Relaxed structures from a DFT study of CH2C(O)CHC(CH2)O adsorbed on Ni/Si-terminated NiSi(010) (axes b < a < c)

They can include metastable forms and reference structures, such as a clean host or a free molecule. Learned potentials proposed many of the starting structures, and made any amorphous part.

A slab (C5H5Ni40O2Si40), relaxed in rev-vdW-DF2 with the first 32 atoms held:
92
Lattice="11.2008 0 0 -5.6004 10.3126 0 0 0 22.5" pbc="T T F"
Ni 1.742 0.04 6
Ni 7.342 0.04 6
Si -0.473 0.931 6
Si 5.128 0.931 6
Ni 1.058 2.618 6
Ni 6.659 2.618 6
Si 3.273 3.509 6
Si 8.873 3.509 6
Ni 1.742 5.196 6
Ni 7.343 5.196 6
Si -0.473 6.087 6
Si 5.128 6.087 6
Ni 1.058 7.774 6
Ni 6.659 7.774 6
Si -2.328 8.666 6
Si 3.273 8.666 6
Si 2.328 1.647 7.682
Si 7.928 1.647 7.682
Ni -1.058 2.538 7.682
Ni 4.542 2.538 7.682
Si 0.473 4.225 7.682
Si 6.073 4.225 7.682
Ni -1.742 5.117 7.682
Ni 3.858 5.117 7.682
Si -3.273 6.803 7.682
Si 2.328 6.803 7.682
Ni -1.058 7.695 7.682
Ni 4.542 7.695 7.682
Si 0.473 9.382 7.682
Si 6.073 9.382 7.682
Ni -1.742 10.273 7.682
Ni 3.858 10.273 7.682
Si 5.184 0.905 9.302
Si 3.199 3.528 9.274
Si 5.158 6.105 9.308
Si 3.258 8.685 9.34
Ni 1.734 0.051 9.391
Ni 7.363 0.056 9.363
Si -0.481 0.953 9.362
Ni 1.029 2.644 9.358
Ni 6.702 2.63 9.377
Si 8.913 3.516 9.383
Ni 1.71 5.219 9.358
Ni 7.374 5.201 9.354
Si -0.498 6.077 9.381
Ni 1.037 7.77 9.376
Ni 6.671 7.788 9.354
Si -2.329 8.645 9.365
Ni 4.543 2.534 10.805
Ni 3.853 5.115 10.911
Si 2.367 1.707 11.01
Si 6.007 4.268 10.956
Si 2.359 6.779 11.02
Ni 4.525 7.699 10.958
Si 0.41 9.379 10.996
Si 6.04 9.373 11.035
Ni -1.737 10.275 10.967
Si 7.952 1.655 11.09
Ni -1.067 2.543 11.115
Si 0.544 4.21 11.135
Ni -1.695 5.093 11.14
Si -3.267 6.761 11.058
Ni -1.094 7.662 11.115
Ni 3.887 10.297 11.06
Ni 1.79 0.094 12.463
Ni 7.277 0.054 12.523
Ni 6.509 2.688 12.479
Ni 1.102 7.833 12.493
Ni 6.6 7.777 12.542
Si 5.128 0.913 12.636
Si 3.464 3.422 12.621
Ni 7.189 5.238 12.557
Si 3.208 8.661 12.614
Si -0.314 0.935 12.704
Ni 1.223 2.693 12.681
Si 8.663 3.53 12.698
Si -0.27 6.076 12.654
Si 5.041 6.067 12.672
Si -2.463 8.645 12.664
Ni 2.018 5.235 12.754
O 9.329 3.265 14.241
O -0.47 5.536 14.267
C 10.361 1.167 14.575
C -0.734 2.64 14.565
C 0.635 4.783 14.607
C 0.471 3.332 14.707
H 9.35 0.825 14.827
C 1.832 5.432 14.9
H 1.81 6.505 15.09
H -0.075 0.668 15.185
H 1.286 2.797 15.204
H 2.647 4.864 15.35

A slab (C5H5Ni40O2Si40), relaxed in rev-vdW-DF2 with the first 32 atoms held:
92
Lattice="11.2008 0 0 -5.6004 10.3126 0 0 0 22.5" pbc="T T F"
Ni 1.742 0.04 6
Ni 7.342 0.04 6
Si -0.473 0.931 6
Si 5.128 0.931 6
Ni 1.058 2.618 6
Ni 6.659 2.618 6
Si 3.273 3.509 6
Si 8.873 3.509 6
Ni 1.742 5.196 6
Ni 7.343 5.196 6
Si -0.473 6.087 6
Si 5.128 6.087 6
Ni 1.058 7.774 6
Ni 6.659 7.774 6
Si -2.328 8.666 6
Si 3.273 8.666 6
Si 2.328 1.647 7.682
Si 7.928 1.647 7.682
Ni -1.058 2.538 7.682
Ni 4.542 2.538 7.682
Si 0.473 4.225 7.682
Si 6.073 4.225 7.682
Ni -1.742 5.117 7.682
Ni 3.858 5.117 7.682
Si -3.273 6.803 7.682
Si 2.328 6.803 7.682
Ni -1.058 7.695 7.682
Ni 4.542 7.695 7.682
Si 0.473 9.382 7.682
Si 6.073 9.382 7.682
Ni -1.742 10.273 7.682
Ni 3.858 10.273 7.682
Si -0.465 0.964 9.325
Si 3.254 3.485 9.335
Si 5.206 6.067 9.292
Si 3.194 8.708 9.276
Ni 1.777 0.043 9.354
Ni 7.306 0.081 9.376
Si 5.109 0.923 9.373
Ni 1.062 2.629 9.358
Ni 6.665 2.635 9.383
Si 8.87 3.506 9.351
Ni 1.72 5.191 9.383
Ni 7.375 5.199 9.355
Si -0.49 6.095 9.364
Ni 1.011 7.787 9.357
Ni 6.7 7.79 9.373
Si -2.29 8.661 9.388
Ni 4.524 7.715 10.79
Ni 3.884 5.104 10.89
Si 2.407 6.83 10.939
Si 5.998 9.444 10.94
Ni 9.443 0.003 10.957
Si 2.383 1.624 11.027
Ni -1.078 2.539 11.037
Ni 4.561 2.525 11.012
Si 7.862 1.68 11.136
Si 0.467 4.199 11.079
Si 6.061 4.25 11.061
Ni -1.712 5.121 11.068
Si -3.284 6.761 11.089
Si 0.453 9.334 11.064
Ni -1.708 10.231 11.148
Ni -1.102 7.665 11.159
Ni 6.467 7.843 12.408
Ni 1.689 0.048 12.516
Ni 1.105 2.611 12.546
Ni 1.875 5.249 12.472
Ni 1.24 7.81 12.536
Ni 1.804 10.305 12.547
Si -0.41 0.896 12.642
Si 3.244 3.463 12.642
Si 8.782 3.522 12.558
Si 4.974 6.159 12.612
Si 3.4 8.61 12.641
Si 5.289 0.891 12.666
Ni 7.21 5.294 12.714
Si -0.236 6.112 12.662
Ni 6.524 2.755 12.784
Si -2.548 8.575 12.764
O 9.095 3.493 14.239
O -0.985 5.9 14.185
C -2.169 6.4 14.541
C -2.234 7.868 14.601
C 7.928 4.114 14.658
C 7.929 5.552 14.78
C 6.818 3.258 14.863
H -1.287 8.286 14.973
H 7.063 2.244 15.191
H -3.086 8.238 15.186
H 5.907 3.694 15.28
H 7.059 6.006 15.258

A slab (C5H5Ni40O2Si40), relaxed in rev-vdW-DF2 with the first 32 atoms held:
92
Lattice="11.2008 0 0 -5.6004 10.3126 0 0 0 22.5" pbc="T T F"
Ni 1.742 0.04 6
Ni 7.342 0.04 6
Si -0.473 0.931 6
Si 5.128 0.931 6
Ni 1.058 2.618 6
Ni 6.659 2.618 6
Si 3.273 3.509 6
Si 8.873 3.509 6
Ni 1.742 5.196 6
Ni 7.343 5.196 6
Si -0.473 6.087 6
Si 5.128 6.087 6
Ni 1.058 7.774 6
Ni 6.659 7.774 6
Si -2.328 8.666 6
Si 3.273 8.666 6
Si 2.328 1.647 7.682
Si 7.928 1.647 7.682
Ni -1.058 2.538 7.682
Ni 4.542 2.538 7.682
Si 0.473 4.225 7.682
Si 6.073 4.225 7.682
Ni -1.742 5.117 7.682
Ni 3.858 5.117 7.682
Si -3.273 6.803 7.682
Si 2.328 6.803 7.682
Ni -1.058 7.695 7.682
Ni 4.542 7.695 7.682
Si 0.473 9.382 7.682
Si 6.073 9.382 7.682
Ni -1.742 10.273 7.682
Ni 3.858 10.273 7.682
Si 5.137 0.968 9.33
Si 8.844 3.509 9.332
Ni 1.772 5.202 9.339
Si -0.407 6.089 9.298
Ni 6.622 7.786 9.341
Si -2.394 8.683 9.283
Ni 7.375 0.042 9.351
Ni 1.72 0.054 9.361
Si -0.474 0.905 9.377
Ni 1.061 2.635 9.397
Ni 6.657 2.629 9.357
Si 3.276 3.503 9.358
Ni 7.316 5.214 9.397
Si 5.114 6.091 9.356
Ni 1.094 7.795 9.38
Si 3.3 8.661 9.373
Ni -1.73 5.156 10.897
Ni -1.083 7.729 10.857
Ni -1.741 10.285 10.947
Si 2.338 1.63 11.033
Si 7.997 1.61 11.013
Ni -1.046 2.545 10.976
Si 0.441 4.311 11.043
Ni 3.865 5.09 11.044
Si -3.255 6.897 11.024
Si 0.418 9.433 10.958
Ni 4.492 2.536 11.094
Si 6.048 4.174 11.052
Si 2.321 6.744 11.084
Ni 4.511 7.658 11.095
Si 6.099 9.295 11.099
Ni 3.91 10.216 11.13
Ni 7.462 5.221 12.421
Ni 7.3 0.053 12.522
Ni 6.704 2.592 12.521
Ni 1.039 2.692 12.483
Ni 0.941 7.853 12.453
Ni 1.801 0.066 12.568
Si -0.336 0.947 12.632
Si 8.832 3.461 12.609
Si 5.35 6.051 12.566
Si -0.57 6.16 12.609
Si 5.182 0.882 12.658
Si 3.131 3.552 12.703
Ni 1.604 5.314 12.725
Si 3.11 8.609 12.718
Si -2.245 8.658 12.659
Ni 6.785 7.842 12.763
O 3.767 3.851 14.282
O 3.737 8.236 14.27
C 4.681 6.003 14.41
C 3.466 5.176 14.544
C 4.801 7.473 14.586
C 2.177 5.555 14.84
H 5.507 5.478 14.916
C 6.024 8.062 14.867
H 6.054 9.14 15.027
H 1.469 4.782 15.149
H 1.984 6.58 15.155
H 6.799 7.463 15.349

A slab (C5H5Ni40O2Si40), relaxed in rev-vdW-DF2 with the first 32 atoms held:
92
Lattice="11.2008 0 0 -5.6004 10.3126 0 0 0 22.5" pbc="T T F"
Ni 1.742 0.04 6
Ni 7.342 0.04 6
Si -0.473 0.931 6
Si 5.128 0.931 6
Ni 1.058 2.618 6
Ni 6.659 2.618 6
Si 3.273 3.509 6
Si 8.873 3.509 6
Ni 1.742 5.196 6
Ni 7.343 5.196 6
Si -0.473 6.087 6
Si 5.128 6.087 6
Ni 1.058 7.774 6
Ni 6.659 7.774 6
Si -2.328 8.666 6
Si 3.273 8.666 6
Si 2.328 1.647 7.682
Si 7.928 1.647 7.682
Ni -1.058 2.538 7.682
Ni 4.542 2.538 7.682
Si 0.473 4.225 7.682
Si 6.073 4.225 7.682
Ni -1.742 5.117 7.682
Ni 3.858 5.117 7.682
Si -3.273 6.803 7.682
Si 2.328 6.803 7.682
Ni -1.058 7.695 7.682
Ni 4.542 7.695 7.682
Si 0.473 9.382 7.682
Si 6.073 9.382 7.682
Ni -1.742 10.273 7.682
Ni 3.858 10.273 7.682
Si 5.208 0.973 9.276
Si 3.264 3.541 9.322
Si -0.453 6.066 9.334
Si -2.402 8.645 9.297
Ni 7.39 0.049 9.357
Ni 1.703 0.05 9.376
Si 10.694 0.93 9.387
Ni 1.025 2.625 9.352
Ni 6.698 2.661 9.376
Si 8.896 3.499 9.376
Ni 1.739 5.206 9.356
Ni 7.34 5.208 9.382
Si 5.132 6.087 9.351
Ni 1.081 7.775 9.384
Ni 6.628 7.78 9.354
Si 3.29 8.67 9.362
Ni -1.725 10.3 10.794
Si 2.396 1.71 10.94
Ni 4.555 2.579 10.949
Ni -1.086 7.676 10.898
Si 0.388 9.408 10.943
Si 0.419 4.2 11.026
Ni -1.759 5.107 11.012
Ni 3.878 5.119 11.035
Si 7.945 1.599 11.067
Si 6.133 4.259 11.13
Si -3.264 6.828 11.061
Si 2.332 6.777 11.081
Ni 4.511 7.699 11.069
Si 6.083 9.338 11.089
Ni -1.093 2.493 11.153
Ni 3.901 10.244 11.154
Ni 1.931 0.106 12.409
Ni 7.153 0.078 12.539
Ni 1.112 2.63 12.519
Ni 6.591 2.575 12.542
Ni 1.701 5.185 12.547
Ni 0.923 7.83 12.474
Si 4.992 0.887 12.645
Si 3.215 3.468 12.643
Si -0.437 6.039 12.638
Si 5.213 6.099 12.56
Si -2.182 8.736 12.612
Si 8.707 3.47 12.667
Ni 6.785 7.873 12.716
Si 3.03 8.693 12.662
Si -0.252 0.844 12.759
Ni 7.465 5.331 12.776
O 4.902 6.082 14.241
O 3.775 8.488 14.189
C 4.957 8.991 14.543
C 10.62 0.146 14.597
C 6.068 6.708 14.656
C 6.062 8.145 14.781
C 7.184 5.857 14.855
H 9.671 0.565 14.961
H 0.269 0.519 15.183
H 6.946 4.843 15.187
H -3.105 6.298 15.265
H -4.268 8.602 15.256

A slab (C5H5Ni40O2Si40), relaxed in rev-vdW-DF2 with the first 32 atoms held:
92
Lattice="11.2008 0 0 -5.6004 10.3126 0 0 0 22.5" pbc="T T F"
Ni 1.742 0.04 6
Ni 7.342 0.04 6
Si -0.473 0.931 6
Si 5.128 0.931 6
Ni 1.058 2.618 6
Ni 6.659 2.618 6
Si 3.273 3.509 6
Si 8.873 3.509 6
Ni 1.742 5.196 6
Ni 7.343 5.196 6
Si -0.473 6.087 6
Si 5.128 6.087 6
Ni 1.058 7.774 6
Ni 6.659 7.774 6
Si -2.328 8.666 6
Si 3.273 8.666 6
Si 2.328 1.647 7.682
Si 7.928 1.647 7.682
Ni -1.058 2.538 7.682
Ni 4.542 2.538 7.682
Si 0.473 4.225 7.682
Si 6.073 4.225 7.682
Ni -1.742 5.117 7.682
Ni 3.858 5.117 7.682
Si -3.273 6.803 7.682
Si 2.328 6.803 7.682
Ni -1.058 7.695 7.682
Ni 4.542 7.695 7.682
Si 0.473 9.382 7.682
Si 6.073 9.382 7.682
Ni -1.742 10.273 7.682
Ni 3.858 10.273 7.682
Ni 1.758 0.039 9.326
Si -0.457 0.932 9.324
Si 5.162 0.957 9.326
Ni 1.053 2.63 9.348
Si 8.863 3.518 9.346
Ni 7.349 0.058 9.353
Ni 6.667 2.65 9.369
Si 3.267 3.53 9.355
Ni 1.734 5.208 9.405
Ni 7.34 5.2 9.37
Si -0.474 6.093 9.363
Si 5.123 6.097 9.359
Ni 1.052 7.78 9.36
Ni 6.658 7.78 9.364
Si -2.309 8.654 9.359
Si 3.269 8.657 9.352
Si 2.346 1.621 10.997
Ni -1.072 2.498 10.987
Ni 4.533 2.541 11.024
Si -3.208 6.81 10.995
Si 2.349 6.836 11.044
Si 0.477 9.366 11.023
Si 6.033 9.405 10.986
Ni -1.71 10.284 10.96
Ni 3.848 10.278 10.982
Si 7.893 1.661 11.098
Si 0.419 4.201 11.051
Si 6.039 4.236 11.07
Ni -1.703 5.105 11.062
Ni 3.868 5.132 11.059
Ni -1.054 7.686 11.099
Ni 4.515 7.699 11.081
Ni 1.734 0.06 12.537
Ni 1.04 2.588 12.523
Ni 1.702 5.248 12.508
Ni 7.381 5.279 12.522
Ni 6.702 7.852 12.465
Ni 7.328 0.05 12.58
Si -0.414 0.853 12.645
Si 5.215 0.904 12.61
Si 3.102 3.487 12.565
Si 8.835 3.462 12.598
Ni 1.089 7.83 12.59
Ni 6.643 2.702 12.714
Si 5.2 6.117 12.696
Si -2.362 8.722 12.655
Si 3.23 8.687 12.721
Si -0.409 6.111 12.772
O -1.243 5.952 14.29
C -1.871 3.644 14.463
C -2.246 5.068 14.495
O 6.336 3.528 14.617
C 6.402 4.801 14.649
C 5.13 5.616 14.587
C 7.649 5.57 14.634
H -0.802 3.498 14.656
H 7.567 6.649 14.788
H 4.258 5.02 14.878
H 8.689 2.998 15.073
H 5.186 6.538 15.186
